Relaxed structures: Ge/Si0.84375Ge0.15625 on Si0.5625Ge0.4375(001)

Each layer is strained to the substrate's lattice, and an alloy is one quasirandom cell.

Bulk Si0.84375Ge0.15625, strained in its (001) plane (5 Ge and 27 Si atoms), relaxed in r2SCAN+rVV10:
32
Lattice="7.8164 0 0 0 7.8164 0 0 0 10.824" pbc="T T T"
Si 0.001 0.025 0.698
Ge 3.908 0.03 0.693
Si 0.024 3.884 0.676
Si 3.884 3.879 0.67
Si 1.957 3.897 2.033
Ge 5.859 3.896 2.034
Si 1.933 0.01 2.055
Si 5.883 0.01 2.056
Si 5.866 1.933 3.419
Si 1.951 1.956 3.398
Si 1.974 5.859 3.366
Si 5.842 5.882 3.387
Si 3.905 1.95 4.741
Si 0.003 1.954 4.747
Ge 0.004 5.863 4.746
Si 3.905 5.866 4.738
Si 0.003 0.028 6.11
Si 3.905 0.004 6.088
Si 0 3.881 6.103
Si 3.908 3.904 6.082
Si 1.958 0.011 7.437
Si 5.859 0.011 7.438
Si 1.954 3.898 7.43
Si 5.863 3.898 7.431
Si 1.95 5.863 8.744
Si 5.867 5.859 8.75
Si 1.954 1.955 8.791
Si 5.862 1.959 8.797
Si 0.004 1.952 10.145
Si 3.904 1.975 10.123
Ge 3.904 5.84 10.119
Ge 0.004 5.866 10.143

A superlattice of the two layers (56 Ge and 40 Si atoms), relaxed in r2SCAN:
96
Lattice="7.8164 0 0 0 7.8164 0 0 0 33.4626" pbc="T T T"
Ge 0.006 0.023 0.726
Ge 0 3.885 0.726
Ge 3.908 3.91 0.693
Ge 3.903 7.814 0.701
Ge 5.856 0.002 2.149
Ge 1.96 0.002 2.158
Ge 1.962 3.905 2.151
Ge 5.855 3.906 2.15
Ge 1.959 1.955 3.591
Ge 5.857 1.954 3.588
Ge 1.956 5.861 3.586
Ge 5.86 5.862 3.584
Ge 0 1.955 5.021
Ge 3.909 1.954 5.029
Ge 0 5.862 5.021
Ge 3.909 5.862 5.024
Ge 0 0 6.459
Ge -0.001 3.909 6.46
Ge 3.909 3.91 6.462
Ge 3.908 7.815 6.462
Ge 1.954 0 7.897
Ge 5.863 0 7.897
Ge 1.954 3.908 7.898
Ge 5.863 3.908 7.898
Ge 1.954 1.954 9.334
Ge 5.862 1.954 9.333
Ge 1.954 5.863 9.335
Ge 5.862 5.862 9.334
Ge 3.909 1.954 10.772
Ge 7.815 1.953 10.769
Ge 3.909 5.862 10.773
Ge 7.815 5.863 10.77
Ge 3.91 0.001 12.211
Ge 7.815 0 12.208
Ge 0 3.908 12.204
Ge 3.908 3.908 12.211
Ge 1.949 3.91 13.644
Ge 5.867 3.91 13.645
Ge 1.952 7.815 13.642
Ge 5.864 7.815 13.651
Ge 1.946 1.953 15.074
Ge 5.87 1.958 15.083
Ge 1.948 5.864 15.081
Ge 5.868 5.859 15.089
Ge 0.004 1.951 16.536
Ge 3.904 1.976 16.502
Ge 3.904 5.842 16.513
Ge 0.004 5.866 16.537
Si 0.001 0.001 17.933
Ge 3.908 0.006 17.928
Si 0.025 3.908 17.91
Si 3.883 3.903 17.902
Si 1.931 0.003 19.287
Si 5.885 0.003 19.289
Si 1.957 3.904 19.263
Ge 5.859 3.904 19.263
Si 5.865 1.933 20.643
Si 1.951 1.957 20.622
Si 1.975 5.859 20.603
Si 5.842 5.882 20.624
Si 0.003 1.953 21.972
Si 3.905 1.95 21.966
Ge 0.004 5.863 21.978
Si 3.905 5.866 21.971
Si 0.004 0.03 23.336
Si 3.905 0.006 23.315
Si 0 3.879 23.329
Si 3.908 3.903 23.308
Si 1.958 0.012 24.661
Si 5.859 0.012 24.662
Si 1.954 3.897 24.654
Si 5.863 3.897 24.655
Si 1.954 1.955 26.013
Si 5.862 1.959 26.019
Si 1.949 5.863 25.966
Si 5.867 5.859 25.972
Si 3.904 1.975 27.343
Ge 3.905 5.84 27.34
Si 0.004 1.952 27.366
Ge 0.004 5.866 27.365
Si 0.001 0.026 28.742
Ge 3.908 0.03 28.737
Si 0.024 3.883 28.72
Si 3.884 3.879 28.713
Si 1.933 0.012 30.098
Si 5.884 0.012 30.099
Si 1.957 3.894 30.075
Ge 5.859 3.894 30.076
Si 1.951 1.957 31.443
Si 1.977 5.858 31.402
Si 5.84 5.882 31.424
Si 5.866 1.933 31.466
Si 3.904 1.949 32.779
Si 0.004 1.955 32.788
Ge 0.004 5.861 32.771
Si 3.904 5.867 32.766
